Relaxed structures from a DFT study of a free-standing (100) film of 6 cation layers cut from θ (C2/m) Al2O3; indexed on a 11.8 × 2.9 × 5.6 Å cell, 2×1 cell, with 1 × (O replaced by 2 F) on each face per 33 Å² cell

They can include metastable forms, forms that only their symmetry keeps from distorting, and reference structures, such as a clean host or a free molecule. Many lattices were held, and may come from another functional. Learned potentials proposed many of the starting structures, and made any amorphous part.

A film (24 Al, 4 F and 34 O atoms), relaxed in r2SCAN+rVV10:
62
Lattice="5.8074 0 0 0 5.6099 0 0 0 32.7" pbc="T T F"
F 3.085 2.497 7.021
Al 2.785 2.799 8.638
F 4.526 1.212 8.748
O 1.376 1.507 8.742
O 1.4 4.015 8.732
O 4.406 3.796 8.803
Al 0.081 2.757 8.974
Al 1.449 5.57 9.556
Al 4.39 5.315 9.661
O 2.91 5.513 10.549
O 2.91 2.623 10.644
O 0.029 5.491 10.607
O 0 2.619 10.766
Al 1.488 2.659 11.678
Al 4.326 2.651 11.68
Al 2.908 5.395 12.441
O 1.476 4.207 12.503
O 4.351 4.216 12.474
Al 0.016 5.377 12.455
O 1.474 1.129 12.617
O 4.351 1.127 12.618
O 0.008 5.558 14.368
O 2.914 5.564 14.378
Al 1.464 1.305 14.544
Al 4.362 1.302 14.544
O 0.009 2.479 14.502
O 2.914 2.484 14.506
Al 0.01 4.033 15.314
Al 2.914 4.039 15.315
O 1.46 4.086 16.295
O 4.367 4.086 16.295
O 1.46 1.179 16.404
O 4.366 1.179 16.405
Al 0.01 1.232 17.386
Al 2.913 1.226 17.385
O 0.009 2.786 18.198
O 2.914 2.781 18.194
Al 1.464 3.961 18.156
Al 4.363 3.963 18.156
O 0.009 5.316 18.331
O 2.914 5.31 18.322
O 1.474 4.135 20.083
O 4.351 4.136 20.082
O 4.352 1.047 20.226
O 1.476 1.056 20.197
Al 0.017 5.496 20.246
Al 2.909 5.479 20.259
Al 1.489 2.604 21.021
Al 4.327 2.613 21.02
O 0.001 2.644 21.934
O 2.91 2.639 22.056
O 0.029 5.381 22.093
O 2.911 5.358 22.152
Al 4.39 5.556 23.039
Al 1.45 5.301 23.144
Al 0.081 2.504 23.726
O 4.407 1.465 23.897
O 1.4 1.246 23.968
O 1.376 3.753 23.958
F 4.527 4.049 23.952
Al 2.784 2.461 24.062
F 3.087 2.762 25.679

A film (24 Al, 4 F and 34 O atoms), relaxed in r2SCAN+rVV10:
62
Lattice="5.8074 0 0 0 5.6099 0 0 0 32.7" pbc="T T F"
F 5.637 2.53 7.021
Al 0.13 2.829 8.639
F 4.195 1.239 8.748
O 1.538 1.536 8.743
O 1.515 4.044 8.734
O 4.315 3.825 8.805
Al 2.834 2.785 8.976
Al 1.465 5.599 9.557
Al 4.331 5.343 9.662
O 0.003 2.649 10.646
O 0.004 5.541 10.55
O 2.885 5.519 10.609
O 2.913 2.645 10.767
Al 1.425 2.685 11.68
Al 4.394 2.676 11.682
Al 0.006 5.42 12.443
O 1.438 4.232 12.504
O 4.37 4.242 12.476
Al 2.897 5.403 12.457
O 1.44 1.154 12.619
O 4.37 1.153 12.621
O 0.001 5.588 14.381
O 2.906 5.582 14.371
Al 1.451 1.328 14.548
Al 4.359 1.325 14.548
O 0 2.507 14.51
O 2.906 2.503 14.505
Al 0.002 4.062 15.318
Al 2.905 4.056 15.317
O 1.455 4.108 16.299
O 4.356 4.109 16.299
O 1.456 1.203 16.409
O 4.356 1.202 16.409
Al 0.002 1.249 17.39
Al 2.906 1.254 17.393
O 0.001 2.804 18.199
O 2.906 2.809 18.204
Al 1.451 3.983 18.16
Al 4.36 3.985 18.16
O 0.003 5.332 18.324
O 2.905 5.336 18.334
O 1.439 4.161 20.09
O 4.374 4.162 20.095
O 1.443 1.082 20.204
O 4.368 1.075 20.194
Al 2.901 5.521 20.247
Al 0.005 5.511 20.26
Al 1.426 2.631 21.028
Al 4.395 2.621 21.014
O 2.919 2.66 21.936
O 0 2.657 22.057
O 2.891 5.41 22.096
O 0.002 5.441 22.155
Al 4.334 5.28 23.056
Al 1.467 5.535 23.139
Al 2.835 2.747 23.73
F 4.195 1.196 23.929
O 1.541 1.488 23.922
O 4.317 3.776 23.94
O 1.515 3.997 23.998
Al 0.132 2.781 24.069
F 5.655 2.425 25.679

A film (24 Al, 4 F and 34 O atoms), relaxed in r2SCAN+rVV10:
62
Lattice="5.8074 0 0 0 5.6099 0 0 0 32.7" pbc="T T F"
F 5.652 2.882 7.024
Al 0.129 2.528 8.634
O 1.512 1.312 8.705
O 4.314 1.534 8.764
O 1.538 3.821 8.781
F 4.191 4.113 8.774
Al 2.831 2.563 8.974
Al 4.331 0.029 9.647
Al 1.464 5.384 9.564
O 5.806 5.478 10.548
O 5.805 2.651 10.647
O 2.888 5.509 10.607
O 2.916 2.649 10.768
Al 1.424 2.677 11.676
Al 4.393 2.688 11.69
Al 0.002 5.408 12.444
O 1.44 4.226 12.499
O 4.365 4.234 12.509
Al 2.898 5.397 12.456
O 1.437 1.147 12.614
O 4.371 1.146 12.609
O 0.001 5.586 14.379
O 2.903 5.582 14.369
Al 1.449 1.324 14.544
Al 4.358 1.322 14.544
O 2.904 2.499 14.499
O 5.806 2.503 14.504
Al 0 4.058 15.313
Al 2.904 4.053 15.31
O 1.453 4.105 16.293
O 4.354 4.106 16.293
O 1.453 1.201 16.406
O 4.354 1.199 16.405
Al 0 1.247 17.386
Al 2.904 1.252 17.388
O 2.905 2.806 18.2
O 5.806 2.802 18.194
Al 1.449 3.981 18.155
Al 4.358 3.983 18.155
O 0.001 5.329 18.32
O 2.903 5.333 18.33
O 1.437 4.159 20.086
O 4.371 4.16 20.09
O 1.441 1.08 20.2
O 4.366 1.073 20.19
Al 2.899 5.519 20.243
Al 0.003 5.508 20.255
Al 1.424 2.629 21.023
Al 4.394 2.618 21.01
O 2.917 2.657 21.931
O 5.805 2.655 22.053
O 2.889 5.408 22.092
O 0 5.438 22.151
Al 4.332 5.278 23.052
Al 1.465 5.533 23.135
Al 2.832 2.744 23.725
F 4.193 1.194 23.925
O 1.539 1.486 23.918
O 4.315 3.774 23.935
O 1.513 3.995 23.994
Al 0.13 2.779 24.066
F 5.655 2.427 25.676
